Relaxed structures from a DFT study of Hf on Ge's site at the coherent twin boundary on (111) in Ge (Fd-3m)

They can include metastable forms, forms that only their symmetry keeps from distorting, and reference structures, such as a clean host or a free molecule. Many lattices were held, and may come from another functional. Learned potentials proposed many of the starting structures, and made any amorphous part.

A periodic cell with the fault and a point defect at one site (239 Ge and 1 Hf atoms), relaxed in r2SCAN:
240
Lattice="12.0491 -6.9566 0 0 13.9131 0 0 0 32.8123" pbc="T T T"
Ge 6.031 -3.48 2.447
Ge 8.034 0.001 2.443
Ge 6.021 3.477 2.447
Ge 0.001 6.963 2.447
Ge 4.017 6.957 2.443
Ge 10.024 -3.434 2.451
Hf 0.001 0.001 2.451
Ge 4.062 -0.005 2.451
Ge 10.014 3.443 2.451
Ge 2.027 3.52 2.451
Ge 7.989 6.951 2.451
Ge 2.038 10.399 2.451
Ge 8.036 -4.638 3.269
Ge 2.126 -1.227 3.317
Ge 6.054 -1.167 3.269
Ge 10.034 -1.128 3.269
Ge 4.017 2.319 3.269
Ge 8.012 2.299 3.269
Ge 0.001 2.455 3.317
Ge 9.924 5.73 3.316
Ge 2.016 5.827 3.269
Ge 5.997 5.79 3.269
Ge 0.001 9.279 3.269
Ge 4.04 9.254 3.269
Ge 8.032 -4.636 5.726
Ge 6.028 -1.16 5.727
Ge 10.041 -1.156 5.727
Ge 4.018 2.32 5.726
Ge 8.03 2.317 5.727
Ge 2.009 5.8 5.727
Ge 6.022 5.796 5.727
Ge 0.001 9.273 5.726
Ge 4.019 9.274 5.727
Ge 2.038 -1.177 5.76
Ge 0 2.353 5.76
Ge 10.011 5.779 5.76
Ge 10.04 -5.796 6.546
Ge 8.036 -2.317 6.55
Ge 2.011 1.16 6.547
Ge 0.001 11.592 6.547
Ge 4.04 -2.331 6.581
Ge 6.025 1.158 6.55
Ge 10.04 1.161 6.55
Ge 4.015 4.639 6.55
Ge 8.012 4.626 6.581
Ge 0.001 4.663 6.581
Ge 2.012 8.118 6.55
Ge 6.026 8.114 6.55
Ge 10.041 -5.797 9.025
Ge 8.036 -2.319 9.03
Ge 2.009 1.159 9.026
Ge 6.023 1.157 9.03
Ge 10.041 1.162 9.03
Ge 4.015 4.638 9.03
Ge 2.01 8.118 9.03
Ge 6.027 8.114 9.03
Ge 0.001 11.593 9.026
Ge 4.029 -2.326 9.051
Ge 8.021 4.631 9.051
Ge 0.001 4.651 9.05
Ge 2.01 -1.162 9.848
Ge 0 2.321 9.848
Ge 10.038 5.795 9.848
Ge 8.034 -4.638 9.85
Ge 6.031 -1.159 9.859
Ge 10.036 -1.155 9.859
Ge 4.015 2.318 9.85
Ge 8.03 2.311 9.86
Ge 2.012 5.802 9.859
Ge 6.017 5.798 9.86
Ge 0 9.275 9.851
Ge 4.019 9.268 9.86
Ge 8.034 -4.638 12.305
Ge 2.009 -1.16 12.303
Ge 6.028 -1.158 12.312
Ge 10.039 -1.158 12.312
Ge 0.001 2.318 12.303
Ge 4.017 2.319 12.305
Ge 8.033 2.316 12.312
Ge 2.012 5.799 12.312
Ge 6.023 5.799 12.312
Ge 10.042 5.797 12.303
Ge 0.001 9.275 12.305
Ge 4.018 9.272 12.312
Ge 6.025 -3.479 13.124
Ge 10.041 -3.479 13.122
Ge 0 0 13.122
Ge 4.016 0 13.122
Ge 8.033 0 13.134
Ge 2.008 3.477 13.122
Ge 6.024 3.478 13.124
Ge 10.041 3.478 13.122
Ge 0 6.956 13.124
Ge 4.016 6.956 13.134
Ge 8.034 6.956 13.122
Ge 2.008 10.435 13.122
Ge 6.025 -3.478 15.581
Ge 10.041 -3.479 15.579
Ge 0 0 15.58
Ge 4.016 0 15.58
Ge 8.033 0 15.587
Ge 2.008 3.477 15.579
Ge 6.025 3.478 15.581
Ge 10.042 3.479 15.58
Ge 0 6.957 15.581
Ge 4.017 6.956 15.587
Ge 8.034 6.956 15.58
Ge 2.008 10.435 15.58
Ge 10.041 -5.798 16.398
Ge 4.016 -2.319 16.397
Ge 8.033 -2.321 16.399
Ge 2.007 1.159 16.398
Ge 6.023 1.159 16.399
Ge 10.042 1.16 16.399
Ge 0 4.637 16.397
Ge 4.016 4.636 16.399
Ge 8.033 4.637 16.397
Ge 2.007 8.116 16.399
Ge 6.026 8.116 16.399
Ge 0 11.594 16.398
Ge 10.041 -5.798 18.855
Ge 4.016 -2.319 18.854
Ge 8.033 -2.32 18.855
Ge 2.008 1.159 18.855
Ge 6.024 1.16 18.855
Ge 10.042 1.16 18.855
Ge 0 4.637 18.854
Ge 4.017 4.636 18.855
Ge 8.033 4.638 18.855
Ge 2.007 8.116 18.855
Ge 6.026 8.116 18.855
Ge 0 11.594 18.855
Ge 8.033 -4.638 19.673
Ge 2.007 -1.16 19.672
Ge 6.024 -1.159 19.67
Ge 10.04 -1.16 19.67
Ge -0.001 2.318 19.672
Ge 4.015 2.318 19.673
Ge 8.032 2.318 19.67
Ge 2.008 5.796 19.67
Ge 6.024 5.797 19.67
Ge 10.041 5.797 19.672
Ge -0.001 9.275 19.673
Ge 4.016 9.274 19.67
Ge 8.033 -4.637 22.127
Ge 2.009 -1.159 22.127
Ge 6.025 -1.158 22.123
Ge 10.041 -1.16 22.123
Ge 0.001 2.318 22.127
Ge 4.018 2.319 22.127
Ge 8.035 2.319 22.123
Ge 2.01 5.797 22.123
Ge 6.025 5.799 22.123
Ge 10.042 5.797 22.127
Ge 0.001 9.275 22.127
Ge 4.016 9.275 22.123
Ge 6.022 -3.477 22.942
Ge 10.041 -3.478 22.946
Ge 4.017 -0.001 22.946
Ge 8.033 0 22.946
Ge 2.008 3.478 22.946
Ge 6.027 3.48 22.942
Ge 10.04 3.477 22.946
Ge 0 6.953 22.942
Ge 4.016 6.956 22.946
Ge 8.032 6.956 22.946
Ge 2.009 10.434 22.946
Ge 0 0 22.95
Ge 6.019 -3.474 25.418
Ge 10.04 -3.477 25.423
Ge 0 0 25.428
Ge 4.017 0.001 25.423
Ge 8.033 0.001 25.424
Ge 2.009 3.479 25.423
Ge 6.03 3.482 25.417
Ge 10.041 3.478 25.423
Ge 0 6.95 25.418
Ge 4.016 6.957 25.425
Ge 8.032 6.957 25.423
Ge 2.008 10.434 25.423
Ge 8.027 -4.633 26.233
Ge 2.011 -1.16 26.246
Ge 6.025 -1.158 26.246
Ge 10.042 -1.159 26.246
Ge 0.001 2.322 26.246
Ge 4.025 2.324 26.233
Ge 8.034 2.32 26.246
Ge 2.01 5.797 26.246
Ge 6.026 5.799 26.246
Ge 10.041 5.797 26.246
Ge 0.001 9.268 26.233
Ge 4.017 9.276 26.246
Ge 8.019 -4.628 28.683
Ge 2.01 -1.16 28.701
Ge 6.024 -1.157 28.702
Ge 10.04 -1.16 28.702
Ge 0 2.322 28.701
Ge 4.03 2.328 28.682
Ge 8.034 2.32 28.702
Ge 2.009 5.797 28.702
Ge 6.025 5.8 28.702
Ge 10.039 5.797 28.701
Ge 0 9.26 28.683
Ge 4.015 9.276 28.702
Ge 10.023 -5.785 29.489
Ge 4.018 -2.318 29.521
Ge 8.031 -2.317 29.519
Ge 2.028 1.171 29.489
Ge 6.027 1.162 29.519
Ge 10.042 1.159 29.519
Ge 0.001 4.64 29.521
Ge 4.019 4.639 29.519
Ge 8.032 4.638 29.521
Ge 2.009 8.115 29.519
Ge 6.024 8.119 29.518
Ge 0.001 11.574 29.489
Ge 10.021 -5.785 31.938
Ge 2.027 1.171 31.938
Ge 0 11.572 31.938
Ge 4.019 -2.319 31.981
Ge 8.034 -2.318 31.979
Ge 6.023 1.16 31.979
Ge 10.041 1.162 31.979
Ge 0 4.642 31.981
Ge 4.015 4.638 31.979
Ge 8.03 4.637 31.98
Ge 2.008 8.118 31.979
Ge 6.026 8.117 31.978
Ge 0 0.001 32.657
Ge 6.028 -3.478 32.8
Ge 10.043 -3.475 32.799
Ge 4.017 0 32.799
Ge 8.033 0.002 32.796
Ge 2.008 3.48 32.799
Ge 6.023 3.478 32.8
Ge 10.039 3.48 32.799
Ge 0.001 6.961 32.8
Ge 4.018 6.958 32.796
Ge 8.033 6.956 32.799
Ge 2.011 10.436 32.799

A periodic cell with the fault and a point defect at one site (239 Ge and 1 Hf atoms), relaxed in r2SCAN:
240
Lattice="12.0491 -6.9566 0 0 13.9131 0 0 0 32.8123" pbc="T T T"
Ge 6.023 -3.477 2.451
Ge 10.039 -3.478 2.452
Ge 4.017 0.001 2.452
Ge 8.033 0 2.455
Ge 2.01 3.479 2.452
Ge 6.026 3.479 2.451
Ge 10.041 3.477 2.452
Ge 0 6.955 2.451
Ge 4.017 6.957 2.455
Ge 8.032 6.958 2.452
Ge 2.008 10.433 2.452
Ge 0 0 2.597
Ge 8.032 -4.636 3.27
Ge 2.029 -1.171 3.313
Ge 6.025 -1.159 3.272
Ge 10.043 -1.16 3.272
Ge 0.001 2.343 3.313
Ge 4.018 2.32 3.271
Ge 8.034 2.32 3.271
Ge 2.009 5.797 3.272
Ge 6.027 5.797 3.271
Ge 10.022 5.786 3.313
Ge 0 9.274 3.27
Ge 4.017 9.277 3.271
Ge 8.031 -4.638 5.727
Ge 6.026 -1.162 5.729
Ge 10.041 -1.157 5.729
Ge 4.016 2.319 5.727
Ge 8.029 2.318 5.729
Ge 2.007 5.8 5.729
Ge 6.022 5.795 5.729
Ge -0.001 9.275 5.727
Ge 4.018 9.274 5.729
Ge 2.026 -1.17 5.76
Ge -0.001 2.34 5.759
Ge 10.022 5.786 5.76
Ge 8.036 -2.318 6.55
Ge 6.023 1.157 6.55
Ge 10.04 1.162 6.55
Ge 4.014 4.638 6.55
Ge 2.01 8.119 6.55
Ge 6.026 8.114 6.55
Ge 10.039 -5.796 6.553
Ge 4.031 -2.327 6.57
Ge 2.01 1.161 6.553
Ge 8.018 4.629 6.569
Ge 0 4.655 6.569
Ge 0 11.592 6.553
Ge 10.04 -5.796 9.031
Ge 4.023 -2.322 9.043
Ge 8.034 -2.319 9.029
Ge 2.009 1.16 9.031
Ge 6.024 1.158 9.029
Ge 10.04 1.161 9.029
Ge 0 4.645 9.043
Ge 4.015 4.638 9.029
Ge 8.026 4.634 9.043
Ge 2.009 8.118 9.029
Ge 6.025 8.115 9.029
Ge 0 11.593 9.031
Ge 8.031 -4.638 9.851
Ge 2.009 -1.16 9.851
Ge 6.028 -1.159 9.855
Ge 10.037 -1.156 9.855
Ge -0.001 2.32 9.851
Ge 4.016 2.319 9.851
Ge 8.03 2.314 9.855
Ge 2.01 5.8 9.855
Ge 6.019 5.798 9.855
Ge 10.038 5.796 9.85
Ge -0.001 9.274 9.851
Ge 4.017 9.271 9.855
Ge 8.033 -4.637 12.305
Ge 2.009 -1.159 12.305
Ge 6.027 -1.159 12.309
Ge 10.04 -1.158 12.308
Ge 0.001 2.319 12.305
Ge 4.017 2.319 12.305
Ge 8.033 2.317 12.308
Ge 2.01 5.799 12.308
Ge 6.023 5.798 12.308
Ge 10.042 5.798 12.305
Ge 0.001 9.276 12.305
Ge 4.017 9.274 12.309
Ge 6.025 -3.479 13.123
Ge 10.041 -3.478 13.121
Ge 0 0 13.122
Ge 4.016 0 13.121
Ge 8.033 0 13.128
Ge 2.008 3.478 13.121
Ge 6.024 3.478 13.123
Ge 10.041 3.478 13.121
Ge 0 6.957 13.123
Ge 4.016 6.956 13.128
Ge 8.033 6.956 13.121
Ge 2.008 10.435 13.121
Ge 6.025 -3.478 15.579
Ge 10.042 -3.478 15.578
Ge 0.001 0 15.579
Ge 4.017 0 15.578
Ge 8.033 0 15.583
Ge 2.009 3.478 15.578
Ge 6.026 3.479 15.579
Ge 10.042 3.479 15.578
Ge 0.001 6.956 15.579
Ge 4.017 6.957 15.583
Ge 8.034 6.957 15.578
Ge 2.009 10.435 15.578
Ge 10.041 -5.797 16.396
Ge 4.016 -2.319 16.396
Ge 8.033 -2.32 16.396
Ge 2.008 1.159 16.396
Ge 6.024 1.16 16.396
Ge 10.042 1.16 16.396
Ge 0 4.637 16.396
Ge 4.016 4.636 16.396
Ge 8.033 4.638 16.396
Ge 2.007 8.116 16.396
Ge 6.025 8.116 16.396
Ge 0 11.594 16.396
Ge 10.041 -5.797 18.853
Ge 4.016 -2.318 18.853
Ge 8.033 -2.319 18.852
Ge 2.009 1.16 18.853
Ge 6.025 1.161 18.852
Ge 10.043 1.159 18.852
Ge 0.001 4.637 18.853
Ge 4.018 4.637 18.852
Ge 8.034 4.638 18.853
Ge 2.008 8.116 18.852
Ge 6.025 8.117 18.852
Ge 0.001 11.594 18.853
Ge 8.033 -4.638 19.67
Ge 2.007 -1.159 19.669
Ge 6.024 -1.159 19.667
Ge 10.04 -1.161 19.667
Ge 0 2.318 19.669
Ge 4.016 2.318 19.67
Ge 8.034 2.318 19.667
Ge 2.009 5.796 19.667
Ge 6.025 5.798 19.667
Ge 10.042 5.797 19.669
Ge 0 9.275 19.67
Ge 4.015 9.275 19.667
Ge 8.032 -4.636 22.124
Ge 2.009 -1.159 22.124
Ge 6.025 -1.157 22.121
Ge 10.04 -1.161 22.12
Ge 0.001 2.318 22.124
Ge 4.02 2.32 22.125
Ge 8.036 2.318 22.12
Ge 2.011 5.796 22.121
Ge 6.026 5.8 22.121
Ge 10.043 5.798 22.124
Ge 0.001 9.274 22.125
Ge 4.015 9.275 22.121
Ge 6.02 -3.476 22.938
Ge 10.041 -3.479 22.943
Ge 0 0 22.948
Ge 4.016 0 22.943
Ge 8.033 0 22.944
Ge 2.009 3.477 22.943
Ge 6.03 3.481 22.938
Ge 10.042 3.478 22.943
Ge 0 6.951 22.938
Ge 4.017 6.956 22.944
Ge 8.034 6.957 22.943
Ge 2.008 10.435 22.943
Ge 6.015 -3.473 25.413
Ge 10.04 -3.478 25.42
Ge 0 0 25.426
Ge 4.017 0.001 25.421
Ge 8.033 0 25.423
Ge 2.01 3.478 25.421
Ge 6.035 3.484 25.413
Ge 10.042 3.477 25.42
Ge 0 6.945 25.412
Ge 4.017 6.956 25.423
Ge 8.033 6.957 25.42
Ge 2.008 10.434 25.421
Ge 8.023 -4.631 26.224
Ge 2.01 -1.16 26.246
Ge 6.025 -1.157 26.245
Ge 10.041 -1.161 26.244
Ge 0.001 2.32 26.246
Ge 4.029 2.326 26.224
Ge 8.036 2.319 26.244
Ge 2.01 5.795 26.245
Ge 6.027 5.8 26.244
Ge 10.041 5.797 26.246
Ge 0.001 9.262 26.224
Ge 4.015 9.276 26.244
Ge 8.011 -4.626 28.671
Ge 2.009 -1.161 28.702
Ge 6.023 -1.158 28.701
Ge 10.04 -1.162 28.701
Ge -0.001 2.32 28.702
Ge 4.037 2.33 28.671
Ge 8.035 2.318 28.701
Ge 2.009 5.795 28.701
Ge 6.025 5.798 28.701
Ge 10.038 5.795 28.702
Ge 0 9.25 28.671
Ge 4.014 9.275 28.701
Ge 10.012 -5.781 29.484
Ge 4.017 -2.319 29.522
Ge 8.03 -2.317 29.519
Ge 2.037 1.176 29.483
Ge 6.028 1.161 29.519
Ge 10.041 1.156 29.519
Ge 0 4.639 29.522
Ge 4.02 4.639 29.519
Ge 8.032 4.637 29.521
Ge 2.009 8.113 29.519
Ge 6.022 8.117 29.519
Ge 0 11.561 29.483
Ge 9.925 -5.73 31.93
Ge 2.124 1.226 31.931
Ge 0 11.461 31.931
Ge 4.014 -2.318 31.982
Ge 8.011 -2.298 31.98
Ge 10.035 1.131 31.98
Ge 6.052 1.168 31.98
Ge -0.001 4.635 31.981
Ge 8.033 4.638 31.981
Ge 4.038 4.658 31.98
Ge 2.016 8.087 31.98
Ge 5.997 8.125 31.98
Ge 6.02 -3.475 32.804
Ge 10.013 -3.442 32.799
Hf -0.001 0 32.803
Ge 4.06 0.006 32.8
Ge 8.033 0 32.808
Ge 10.024 3.438 32.799
Ge 2.035 3.513 32.8
Ge 6.028 3.48 32.804
Ge 0.001 6.951 32.804
Ge 4.017 6.957 32.808
Ge 7.989 6.962 32.799
Ge 2.025 10.394 32.799
